Relaxed crystal structures

Ca8La8CuFe8Ta7O48 (P1), relaxed in r2SCAN+U:
{"group": "P1", "cell": {"a": 11.077, "b": 11.343, "c": 7.92, "alpha": 89.83, "beta": 89.82, "gamma": 88.97}, "sites": [["Ca", "1a", 0, 0.096, 0], ["Ca", "1a", 0.4868, 0.0917, -0.0035], ["Ca", "1a", -0.003, 0.5902, -0.0089], ["Ca", "1a", 0.4883, 0.5958, -0.0124], ["Ca", "1a", 0.243, 0.3912, 0.4917], ["Ca", "1a", 0.7426, 0.394, 0.4977], ["Ca", "1a", 0.2388, 0.9026, 0.4759], ["Ca", "1a", 0.7388, 0.8986, 0.4982], ["La", "1a", 0.4625, 0.1397, 0.4686], ["La", "1a", 0.9949, 0.1408, 0.4762], ["La", "1a", 0.4768, 0.6422, 0.4886], ["La", "1a", 0.9861, 0.6377, 0.4952], ["La", "1a", 0.233, 0.3313, 1.0082], ["La", "1a", 0.7374, 0.3435, 0.9862], ["La", "1a", 0.236, 0.8632, 1.003], ["La", "1a", 0.7271, 0.8462, 0.9847], ["Fe", "1a", 0.2359, 0.1172, 0.7412], ["Fe", "1a", 0.7359, 0.1197, 0.738], ["Fe", "1a", 0.2354, 0.6208, 0.7428], ["Fe", "1a", 0.7362, 0.6192, 0.7423], ["Fe", "1a", 0.4876, 0.3722, 0.2377], ["Fe", "1a", 0.987, 0.3664, 0.2429], ["Fe", "1a", 0.484, 0.8699, 0.2397], ["Fe", "1a", 0.982, 0.8674, 0.243], ["Cu", "1a", 0.2334, 0.1146, 0.2365], ["Ta", "1a", 0.734, 0.1178, 0.2428], ["Ta", "1a", 0.2354, 0.6193, 0.2348], ["Ta", "1a", 0.7367, 0.6169, 0.2408], ["Ta", "1a", 0.4888, 0.3674, 0.7384], ["Ta", "1a", 0.9909, 0.37, 0.7407], ["Ta", "1a", 0.4842, 0.8695, 0.7339], ["Ta", "1a", 0.9837, 0.8718, 0.7413], ["O", "1a", 0.3759, 0.0117, 0.2744], ["O", "1a", 0.8739, 0.011, 0.2949], ["O", "1a", 0.3872, 0.5237, 0.2714], ["O", "1a", 0.8788, 0.5148, 0.2931], ["O", "1a", 0.1332, 0.4691, 0.791], ["O", "1a", 0.6321, 0.4628, 0.7802], ["O", "1a", 0.1275, 0.9732, 0.7814], ["O", "1a", 0.6288, 0.9646, 0.7777], ["O", "1a", 0.0894, 0.2185, 0.1974], ["O", "1a", 0.5902, 0.2221, 0.1889], ["O", "1a", 0.0831, 0.715, 0.2009], ["O", "1a", 0.5919, 0.7171, 0.1898], ["O", "1a", 0.3426, 0.2685, 0.6988], ["O", "1a", 0.8463, 0.2758, 0.696], ["O", "1a", 0.3398, 0.7728, 0.6868], ["O", "1a", 0.8394, 0.7779, 0.6988], ["O", "1a", 0.3833, 0.013, 0.6927], ["O", "1a", 0.8872, 0.0161, 0.6866], ["O", "1a", 0.3909, 0.5109, 0.6943], ["O", "1a", 0.8906, 0.5148, 0.6985], ["O", "1a", 0.141, 0.4785, 0.1876], ["O", "1a", 0.637, 0.4748, 0.1935], ["O", "1a", 0.1179, 0.9625, 0.2038], ["O", "1a", 0.6356, 0.9803, 0.1815], ["O", "1a", 0.2766, 0.1193, 0.9823], ["O", "1a", 0.7897, 0.1335, 0.0045], ["O", "1a", 0.2825, 0.645, -0.0001], ["O", "1a", 0.7867, 0.6285, 0.0023], ["O", "1a", 0.038, 0.3599, 0.5024], ["O", "1a", 0.5329, 0.3579, 0.4939], ["O", "1a", 0.0294, 0.8543, 0.4971], ["O", "1a", 0.5339, 0.854, 0.4968], ["O", "1a", 0.204, 0.1107, 0.4966], ["O", "1a", 0.6792, 0.1024, 0.4776], ["O", "1a", 0.1968, 0.5981, 0.4791], ["O", "1a", 0.6906, 0.6043, 0.4817], ["O", "1a", 0.4469, 0.3854, 0.985], ["O", "1a", 0.9469, 0.3828, 0.9829], ["O", "1a", 0.4464, 0.8827, 0.9768], ["O", "1a", 0.9398, 0.8868, 0.987], ["O", "1a", 0.0881, 0.2228, 0.7891], ["O", "1a", 0.5843, 0.2235, 0.7944], ["O", "1a", 0.0776, 0.728, 0.7915], ["O", "1a", 0.5798, 0.7221, 0.7877], ["O", "1a", 0.3475, 0.2821, 0.2847], ["O", "1a", 0.83, 0.258, 0.2997], ["O", "1a", 0.3262, 0.7626, 0.294], ["O", "1a", 0.8334, 0.7613, 0.2927]]}

Ca8La8MnFe8Ta7O48 (P1), relaxed in r2SCAN+U:
{"group": "P1", "cell": {"a": 11.131, "b": 11.469, "c": 7.812, "alpha": 90.03, "beta": 89.39, "gamma": 89.33}, "sites": [["Ca", "1a", 0.004, 0.098, 0.004], ["Ca", "1a", 0.4909, 0.0975, 0.0076], ["Ca", "1a", 0.0005, 0.5942, -0.0006], ["Ca", "1a", 0.4966, 0.5996, -0.0032], ["Ca", "1a", 0.2468, 0.4006, 0.5042], ["Ca", "1a", 0.7483, 0.4007, 0.5034], ["Ca", "1a", 0.2451, 0.9076, 0.4916], ["Ca", "1a", 0.7466, 0.9047, 0.5088], ["La", "1a", 0.4714, 0.1478, 0.4888], ["La", "1a", 0.9963, 0.146, 0.4897], ["La", "1a", 0.4834, 0.6497, 0.4995], ["La", "1a", 0.985, 0.6444, 0.5036], ["La", "1a", 0.2351, 0.3375, 0.0099], ["La", "1a", 0.7388, 0.3485, 0.9938], ["La", "1a", 0.2394, 0.8602, 0.0016], ["La", "1a", 0.7313, 0.8493, 0.9985], ["Fe", "1a", 0.241, 0.1236, 0.7508], ["Fe", "1a", 0.7409, 0.1252, 0.7485], ["Fe", "1a", 0.2412, 0.6259, 0.752], ["Fe", "1a", 0.7409, 0.6243, 0.7517], ["Fe", "1a", 0.4889, 0.3765, 0.2494], ["Fe", "1a", 0.9928, 0.3721, 0.2514], ["Fe", "1a", 0.4905, 0.8756, 0.2507], ["Fe", "1a", 0.9894, 0.8735, 0.2506], ["Mn", "1a", 0.2393, 0.1194, 0.2473], ["Ta", "1a", 0.7395, 0.1234, 0.2508], ["Ta", "1a", 0.2401, 0.6245, 0.2462], ["Ta", "1a", 0.741, 0.6213, 0.249], ["Ta", "1a", 0.4922, 0.3752, 0.7484], ["Ta", "1a", 0.9936, 0.3738, 0.7495], ["Ta", "1a", 0.4913, 0.8772, 0.745], ["Ta", "1a", 0.9888, 0.8755, 0.7498], ["O", "1a", 0.3796, 0.0249, 0.2892], ["O", "1a", 0.8792, 0.0172, 0.301], ["O", "1a", 0.3882, 0.5276, 0.2888], ["O", "1a", 0.8817, 0.5229, 0.3009], ["O", "1a", 0.1351, 0.4693, 0.7986], ["O", "1a", 0.6354, 0.4704, 0.7935], ["O", "1a", 0.131, 0.9713, 0.7922], ["O", "1a", 0.637, 0.9689, 0.7904], ["O", "1a", 0.0986, 0.2165, 0.2054], ["O", "1a", 0.5966, 0.2273, 0.1999], ["O", "1a", 0.0912, 0.7207, 0.2054], ["O", "1a", 0.598, 0.7187, 0.1993], ["O", "1a", 0.3476, 0.2818, 0.7053], ["O", "1a", 0.8467, 0.2823, 0.704], ["O", "1a", 0.3471, 0.7836, 0.6979], ["O", "1a", 0.8446, 0.781, 0.7054], ["O", "1a", 0.3965, 0.0188, 0.7061], ["O", "1a", 0.8937, 0.0175, 0.6977], ["O", "1a", 0.3968, 0.5195, 0.7051], ["O", "1a", 0.895, 0.5176, 0.7072], ["O", "1a", 0.1455, 0.4847, 0.1988], ["O", "1a", 0.641, 0.4803, 0.2027], ["O", "1a", 0.1268, 0.9683, 0.2074], ["O", "1a", 0.64, 0.9874, 0.1947], ["O", "1a", 0.2834, 0.1287, 0.0046], ["O", "1a", 0.7929, 0.1373, 0.0082], ["O", "1a", 0.2891, 0.6449, 0.0052], ["O", "1a", 0.7919, 0.634, 0.0075], ["O", "1a", 0.0407, 0.3636, 0.5049], ["O", "1a", 0.5389, 0.365, 0.5014], ["O", "1a", 0.0346, 0.8587, 0.502], ["O", "1a", 0.5406, 0.8619, 0.5013], ["O", "1a", 0.2041, 0.1126, 0.4942], ["O", "1a", 0.688, 0.1096, 0.492], ["O", "1a", 0.198, 0.607, 0.4939], ["O", "1a", 0.6954, 0.6097, 0.4944], ["O", "1a", 0.4491, 0.3923, 0.998], ["O", "1a", 0.949, 0.3875, 0.9979], ["O", "1a", 0.4508, 0.8879, 0.9939], ["O", "1a", 0.9439, 0.889, 0.9984], ["O", "1a", 0.083, 0.2284, 0.7973], ["O", "1a", 0.585, 0.232, 0.8025], ["O", "1a", 0.0817, 0.7305, 0.7981], ["O", "1a", 0.584, 0.7298, 0.7974], ["O", "1a", 0.3497, 0.2837, 0.2963], ["O", "1a", 0.8363, 0.2626, 0.3049], ["O", "1a", 0.332, 0.7669, 0.3018], ["O", "1a", 0.8378, 0.7664, 0.3006]]}
